Relaxed structures: P63/mmc NiSb(10-10) on F-43m AlP(110)

7 cells of NiSb(10-10) on 7 of AlP(110), with [1-21-3] along [1-1-2]; the film is strained by +4.5% and +1.1% in the plane and −2.2% along its normal. The learned potential PET-MAD placed the film on the substrate, for up to three pairs of terminations. DFT then relaxed up to 6 Å on each side of the interface, with the rest of the substrate held and the rest of the film rigid, and the same atoms of each slab alone.

The interface (70 Al, 56 Ni, 70 P and 56 Sb atoms), relaxed in r2SCAN+rVV10:
252
Lattice="3.8633 5.4636 0 -19.3167 10.9272 0 0 0 44.8" pbc="T T F"
P -0.005 1.223 6.843
P -11.595 6.686 6.843
P -7.732 6.686 6.843
P -3.868 6.686 6.843
P -0.005 6.686 6.843
P -15.458 12.15 6.843
P -11.595 12.15 6.843
Al -1.936 2.326 7.451
Al -13.526 7.79 7.451
Al -9.663 7.79 7.451
Al -5.799 7.79 7.451
Al -1.936 7.79 7.451
Al -17.389 13.253 7.451
Al -13.526 13.253 7.451
Al -0.001 0.003 8.865
Al -7.728 5.466 8.865
Al -3.864 5.466 8.865
Al -0.001 5.467 8.865
Al -15.454 10.93 8.865
Al -11.591 10.93 8.865
Al -7.728 10.93 8.865
P -5.797 4.099 8.96
P -1.934 4.099 8.96
P 1.93 4.099 8.96
P -13.524 9.562 8.96
P -9.66 9.562 8.96
P -5.797 9.562 8.96
P -13.524 15.026 8.96
P 0 1.342 10.858
Al -1.93 2.717 10.897
P -11.59 6.805 10.858
P -7.727 6.806 10.858
P -3.863 6.806 10.858
P 0 6.806 10.858
Al -13.52 8.181 10.897
Al -9.657 8.181 10.897
Al -5.794 8.181 10.897
Al -1.93 8.181 10.897
P -15.453 12.269 10.858
P -11.59 12.269 10.858
Al -17.384 13.644 10.897
Al -13.52 13.644 10.897
Al 0 0 12.805
P -5.795 4.098 12.805
P -1.932 4.098 12.805
P 1.932 4.098 12.805
Al -7.727 5.464 12.805
Al -3.863 5.464 12.805
Al 0 5.464 12.805
P -13.522 9.561 12.805
P -9.658 9.561 12.805
P -5.795 9.561 12.805
Al -15.453 10.927 12.805
Al -11.59 10.927 12.805
Al -7.727 10.927 12.805
P -13.522 15.025 12.805
P 0 1.366 14.737
Al -1.932 2.732 14.737
Al 1.932 2.732 14.737
P -11.59 6.829 14.737
P -7.727 6.83 14.737
P -3.863 6.83 14.737
P 0 6.83 14.737
Al -13.522 8.195 14.737
Al -9.658 8.195 14.737
Al -5.795 8.195 14.737
Al -1.932 8.195 14.737
P -15.453 12.293 14.737
P -11.59 12.293 14.737
Al -13.522 13.659 14.737
Al 0 0 16.669
P -5.795 4.098 16.669
P -1.932 4.098 16.669
P 1.932 4.098 16.669
Al -7.727 5.464 16.669
Al -3.863 5.464 16.669
Al 0 5.464 16.669
P -13.522 9.561 16.669
P -9.658 9.561 16.669
P -5.795 9.561 16.669
Al -15.453 10.927 16.669
Al -11.59 10.927 16.669
Al -7.727 10.927 16.669
P -13.522 15.025 16.669
P 0 1.366 18.6
Al -1.932 2.732 18.6
Al 1.932 2.732 18.6
P -11.59 6.829 18.6
P -7.727 6.83 18.6
P -3.863 6.83 18.6
P 0 6.83 18.6
Al -13.522 8.195 18.6
Al -9.658 8.195 18.6
Al -5.795 8.195 18.6
Al -1.932 8.195 18.6
P -15.453 12.293 18.6
P -11.59 12.293 18.6
Al -13.522 13.659 18.6
P -1.929 4.127 20.508
Al -7.698 5.423 20.475
Al -3.871 5.485 20.525
P -13.528 9.561 20.5
P -9.651 9.617 20.477
Al -15.488 10.885 20.479
Al -15.479 16.324 20.465
P -5.76 4.066 20.587
P 1.886 4.062 20.573
Al 0.002 5.502 20.604
P -5.788 9.556 20.57
Al -11.606 10.946 20.563
Al -7.691 10.943 20.553
P -13.543 14.97 20.586
P -7.707 6.867 22.319
Al -9.632 8.197 22.341
P -0.066 1.285 22.374
Al -1.943 2.709 22.39
P -3.862 6.946 22.385
Al -13.507 8.128 22.368
P -15.505 12.275 22.36
Al 1.855 2.639 22.499
P -11.526 6.858 22.494
P -11.611 12.275 22.544
P 0.04 6.809 22.632
Al -1.861 8.22 22.606
Al -5.816 8.255 22.582
Al -13.543 13.604 22.574
Al -15.558 15.948 23.928
Al -7.778 5.26 23.968
P -9.57 9.85 23.985
P -1.816 4.346 24.076
Al -15.603 10.759 24.124
Al -3.857 5.534 24.234
P -13.514 9.629 24.159
P -5.759 4.186 24.546
P 1.751 3.752 24.577
P -5.84 9.481 24.64
Al -11.566 11.011 24.619
Al -7.603 11.194 24.608
P -13.593 14.839 24.623
Al 0.156 5.628 24.799
Sb -3.206 7.343 26.154
Sb -14.086 8.231 26.182
Sb -15.257 12.236 26.262
Sb -2.074 3.522 26.386
Sb 3.111 5.486 26.366
Sb -8.051 6.105 26.389
Sb -9.3 9.689 26.427
Ni -6.297 4.234 26.91
Ni -5.02 9.08 26.869
Ni -8.412 12.039 26.938
Ni -17.024 13.997 26.865
Ni -14.418 14.567 26.922
Ni 1.035 6.672 27.035
Ni -11.041 11.411 27.012
Ni -1.333 5.932 27.193
Ni -15.877 9.827 27.239
Ni -3.835 5.085 27.323
Ni -13.461 10.68 27.274
Ni -9.927 7.437 27.369
Ni -7.414 8.3 27.42
Ni -0.186 2.186 27.457
Sb -5.581 6.707 28.13
Sb -17.632 11.507 28.126
Sb -4.586 2.777 28.181
Sb 0.538 4.45 28.205
Sb -11.767 9.004 28.166
Sb -6.671 10.594 28.214
Sb -12.772 12.986 28.181
Sb -3.694 9.445 29.259
Sb -9.76 11.801 29.324
Sb -15.771 14.21 29.269
Sb -2.55 5.572 29.446
Sb -1.547 1.643 29.461
Sb -8.676 7.889 29.547
Sb -14.714 10.251 29.453
Ni -3.294 3.251 30.431
Ni -0.771 3.982 30.429
Ni -9.329 5.539 30.448
Ni -6.843 6.31 30.414
Ni -4.377 7.144 30.422
Ni -1.909 7.902 30.44
Ni -12.937 8.653 30.436
Ni -10.466 9.488 30.43
Ni -7.971 10.238 30.45
Ni -18.976 11.04 30.423
Ni -16.502 11.865 30.41
Ni -14.028 12.593 30.407
Ni 1.723 4.781 30.459
Ni -11.542 13.381 30.452
Sb 1.007 2.443 31.51
Sb -5.064 4.785 31.51
Sb -0.097 6.346 31.51
Sb -11.135 7.126 31.51
Sb -6.168 8.687 31.51
Sb -12.239 11.029 31.51
Sb -13.343 14.931 31.51
Sb -2.028 3.613 32.678
Sb 2.939 5.174 32.678
Sb -8.099 5.955 32.678
Sb -3.132 7.516 32.678
Sb -14.17 8.296 32.678
Sb -9.203 9.857 32.678
Sb -15.274 12.199 32.678
Ni -0.244 2.049 33.743
Ni -6.315 4.391 33.743
Ni -3.81 5.177 33.745
Ni -1.348 5.952 33.743
Ni 1.157 6.738 33.745
Ni -9.881 7.519 33.745
Ni -7.419 8.293 33.743
Ni -4.914 9.08 33.745
Ni -15.952 9.86 33.745
Ni -13.49 10.635 33.743
Ni -10.985 11.421 33.745
Ni -8.523 12.196 33.743
Ni -17.056 13.763 33.745
Ni -14.594 14.537 33.743
Sb -4.512 2.832 34.745
Sb 0.456 4.394 34.745
Sb -5.615 6.735 34.745
Sb -11.686 9.076 34.745
Sb -6.719 10.638 34.745
Sb -17.757 11.418 34.745
Sb -12.79 12.979 34.745
Sb -1.473 1.662 36.096
Sb -2.577 5.564 36.096
Sb -8.648 7.906 36.096
Sb -3.681 9.467 36.096
Sb -14.719 10.247 36.096
Sb -9.752 11.808 36.096
Sb -15.823 14.15 36.096
Ni -3.308 3.23 36.928
Ni -0.745 3.994 36.931
Ni 1.659 4.791 36.928
Ni -9.379 5.572 36.928
Ni -6.816 6.336 36.931
Ni -4.412 7.133 36.928
Ni -1.849 7.897 36.931
Ni -12.887 8.677 36.931
Ni -10.483 9.474 36.928
Ni -7.92 10.239 36.931
Ni -18.958 11.019 36.931
Ni -16.554 11.816 36.928
Ni -13.991 12.58 36.931
Ni -11.586 13.377 36.928
Sb 1.011 2.441 38.018
Sb -5.06 4.783 38.018
Sb -0.093 6.344 38.018
Sb -11.131 7.124 38.018
Sb -6.164 8.685 38.018
Sb -12.235 11.027 38.018
Sb -13.339 14.93 38.018

The strained slab of P63/mmc NiSb(10-10) alone (56 Ni and 56 Sb atoms), relaxed in r2SCAN+rVV10:
112
Lattice="3.8633 5.4636 0 -19.3167 10.9272 0 0 0 25.6" pbc="T T F"
Sb -2.038 3.616 6.86
Sb 2.929 5.178 6.86
Sb -8.109 5.958 6.86
Sb -3.142 7.519 6.86
Sb -14.18 8.299 6.86
Sb -9.213 9.86 6.86
Sb -15.284 12.202 6.86
Ni -0.286 2.059 7.97
Ni -6.357 4.401 7.97
Ni -3.79 5.173 7.97
Ni -1.39 5.962 7.97
Ni 1.177 6.734 7.97
Ni -9.861 7.515 7.97
Ni -7.461 8.303 7.97
Ni -4.894 9.076 7.97
Ni -15.932 9.856 7.97
Ni -13.532 10.645 7.97
Ni -10.965 11.417 7.97
Ni -8.565 12.206 7.969
Ni -17.036 13.759 7.97
Ni -14.635 14.548 7.97
Sb -4.522 2.836 8.78
Sb 0.445 4.397 8.78
Sb -5.625 6.738 8.78
Sb -11.697 9.08 8.78
Sb -6.729 10.641 8.78
Sb -17.767 11.421 8.78
Sb -12.8 12.982 8.78
Sb -1.486 1.665 10.15
Sb -2.59 5.568 10.15
Sb -8.661 7.909 10.15
Sb -3.694 9.471 10.15
Sb -14.732 10.251 10.15
Sb -9.765 11.812 10.15
Sb -15.836 14.154 10.15
Ni -3.294 3.22 11.158
Ni -0.783 4.013 11.158
Ni 1.673 4.781 11.158
Ni -9.365 5.562 11.158
Ni -6.854 6.355 11.158
Ni -4.398 7.123 11.158
Ni -1.887 7.916 11.158
Ni -12.925 8.696 11.158
Ni -10.469 9.464 11.158
Ni -7.958 10.257 11.158
Ni -18.996 11.038 11.158
Ni -16.54 11.806 11.158
Ni -14.029 12.599 11.158
Ni -11.572 13.367 11.158
Sb 0.996 2.446 12.214
Sb -5.075 4.787 12.214
Sb -0.107 6.349 12.214
Sb -11.146 7.129 12.214
Sb -6.178 8.69 12.214
Sb -12.249 11.032 12.214
Sb -13.353 14.934 12.214
Sb -2.039 3.616 13.382
Sb 2.928 5.177 13.382
Sb -8.11 5.958 13.382
Sb -3.143 7.519 13.382
Sb -14.181 8.299 13.382
Sb -9.213 9.86 13.382
Sb -15.284 12.202 13.382
Ni -0.255 2.052 14.448
Ni -6.326 4.394 14.448
Ni -3.82 5.18 14.45
Ni -1.359 5.955 14.448
Ni 1.147 6.741 14.45
Ni -9.891 7.521 14.45
Ni -7.43 8.296 14.448
Ni -4.924 9.083 14.45
Ni -15.962 9.863 14.45
Ni -13.501 10.638 14.448
Ni -10.995 11.424 14.45
Ni -8.534 12.199 14.448
Ni -17.066 13.765 14.45
Ni -14.604 14.54 14.448
Sb -4.522 2.835 15.45
Sb 0.445 4.396 15.45
Sb -5.626 6.738 15.45
Sb -11.697 9.079 15.45
Sb -6.73 10.64 15.45
Sb -17.768 11.421 15.45
Sb -12.801 12.982 15.45
Sb -1.484 1.664 16.801
Sb -2.587 5.567 16.801
Sb -8.658 7.909 16.801
Sb -3.691 9.47 16.801
Sb -14.729 10.25 16.801
Sb -9.762 11.811 16.801
Sb -15.833 14.153 16.801
Ni -3.318 3.233 17.632
Ni -0.756 3.997 17.635
Ni 1.649 4.794 17.632
Ni -9.389 5.574 17.632
Ni -6.827 6.339 17.635
Ni -4.422 7.136 17.632
Ni -1.859 7.9 17.635
Ni -12.897 8.68 17.635
Ni -10.493 9.477 17.632
Ni -7.93 10.241 17.635
Ni -18.968 11.022 17.635
Ni -16.564 11.819 17.632
Ni -14.001 12.583 17.635
Ni -11.597 13.38 17.632
Sb 1 2.444 18.722
Sb -5.071 4.786 18.722
Sb -0.104 6.347 18.722
Sb -11.142 7.127 18.722
Sb -6.175 8.688 18.722
Sb -12.246 11.03 18.722
Sb -13.35 14.932 18.722
